Relaxed structures: Im-3m V(110) on I-42d CuInSe2(110)

8 cells of V(110) on 1 of CuInSe2(110), with [1-1-2] along [1-11]; the film is strained by −2.5% and −2.9% in the plane and +3.8% along its normal. The learned potential PET-MAD placed the film on the substrate, for up to three pairs of terminations. DFT then relaxed up to 6 Å on each side of the interface, with the rest of the substrate held and the rest of the film rigid, and the same atoms of each slab alone.

The interface (Cu11In11Se22V48), relaxed in r2SCAN+rVV10:
92
Lattice="7.1032 0 0 -2.3901 6.689 0 0 0 48" pbc="T T F"
Se 2.552 0.927 7.186
Se 4.715 4.078 7.353
Cu 2.667 3.074 8.075
In -1.908 6.515 8.058
Cu 3.309 0.126 9.295
Se 1.193 4.343 9.399
In 5.916 3.265 9.5
Se 5.732 0.689 9.631
Se 2.285 0.762 11.399
In 2.359 3.377 11.523
Cu 4.705 6.684 11.506
Se 4.801 4.273 11.657
Se 5.988 0.937 13.447
In 3.552 0 13.571
Cu -1.195 3.345 13.571
Se 1.099 4.08 13.694
Se 4.65 4.08 15.493
In 0 0 15.616
Cu 2.357 3.345 15.616
Se 2.436 0.937 15.74
Se 1.241 4.282 17.539
Cu 3.552 0 17.662
In -1.195 3.345 17.662
Se 5.845 0.735 17.786
Se 2.294 0.735 19.584
Cu 0 0 19.708
In 2.357 3.345 19.708
Se 4.793 4.282 19.831
Se 5.988 0.937 21.63
In 3.552 0 21.753
Cu -1.195 3.345 21.753
Se 1.099 4.08 21.877
Se 4.642 4.088 23.639
Cu 2.397 3.308 23.72
In 0.014 0.011 23.805
Se 2.456 0.947 23.944
Se 1.25 4.358 25.564
In -1.126 3.309 25.725
Cu 3.604 0.071 25.865
Se 5.942 0.708 26.047
Cu 0.081 0.218 28.056
Se 2.692 0.792 28.051
In 1.616 4.07 28.083
Se 5.039 4.148 28.094
V 3.787 2.529 29.858
V -0.863 5.812 29.906
V 1.38 1.643 30.035
V 3.797 5.116 30.048
V -0.858 3.28 30.055
V 1.503 6.66 30.051
V 6.142 0.878 30.225
V 1.493 4.143 30.561
V 2.627 0.835 32.166
V 4.966 1.706 32.198
V 4.994 4.201 32.166
V -2.102 6.684 32.196
V 0.244 2.488 32.289
V 2.682 3.317 32.319
V 0.218 5.045 32.321
V 2.629 5.893 32.286
V 3.812 0.023 34.429
V 6.177 0.853 34.407
V 1.437 1.674 34.43
V 3.791 2.534 34.403
V -0.941 3.359 34.432
V 3.807 5.041 34.432
V -0.929 5.858 34.415
V 1.435 4.192 34.474
V 0.261 0.017 36.636
V 2.626 0.853 36.636
V 4.991 1.689 36.636
V 0.253 2.525 36.636
V 2.618 3.361 36.636
V 4.983 4.197 36.636
V 0.244 5.033 36.636
V 2.609 5.87 36.636
V 3.812 0.018 38.82
V 6.177 0.854 38.82
V 1.438 1.69 38.82
V 3.803 2.527 38.82
V -0.935 3.363 38.82
V 1.43 4.199 38.82
V 3.795 5.035 38.82
V -0.943 5.871 38.82
V 0.257 0.019 40.871
V 2.622 0.856 40.871
V 4.987 1.692 40.871
V 0.249 2.528 40.871
V 2.614 3.364 40.871
V 4.979 4.2 40.871
V 0.24 5.036 40.871
V 2.605 5.872 40.871

The strained slab of Im-3m V(110) alone (V48), relaxed in r2SCAN+rVV10:
48
Lattice="7.1032 0 0 -2.3901 6.689 0 0 0 24" pbc="T T F"
V 3.827 0.011 6.621
V 6.193 0.849 6.621
V 1.453 1.684 6.621
V 3.819 2.522 6.621
V -0.92 3.357 6.621
V 1.446 4.194 6.621
V 3.81 5.029 6.621
V -0.927 5.866 6.621
V 0.276 0.012 8.707
V 2.641 0.848 8.707
V 5.006 1.685 8.707
V 0.268 2.521 8.707
V 2.633 3.357 8.707
V 4.997 4.193 8.707
V 0.259 5.029 8.707
V 2.624 5.865 8.707
V 3.828 0.012 10.872
V 6.193 0.848 10.872
V 1.455 1.684 10.872
V 3.82 2.52 10.871
V -0.918 3.356 10.871
V 1.447 4.192 10.872
V 3.811 5.028 10.871
V -0.927 5.865 10.872
V 0.277 0.011 13.085
V 2.642 0.847 13.085
V 5.007 1.683 13.085
V 0.269 2.519 13.085
V 2.634 3.355 13.085
V 4.999 4.192 13.085
V 0.261 5.028 13.085
V 2.626 5.864 13.085
V 3.828 0.013 15.269
V 6.193 0.849 15.269
V 1.455 1.685 15.269
V 3.82 2.521 15.269
V -0.919 3.357 15.269
V 1.446 4.193 15.269
V 3.811 5.029 15.269
V -0.927 5.865 15.269
V 0.273 0.014 17.32
V 2.638 0.85 17.32
V 5.003 1.686 17.32
V 0.265 2.522 17.32
V 2.63 3.358 17.32
V 4.995 4.194 17.32
V 0.257 5.03 17.32
V 2.622 5.867 17.32
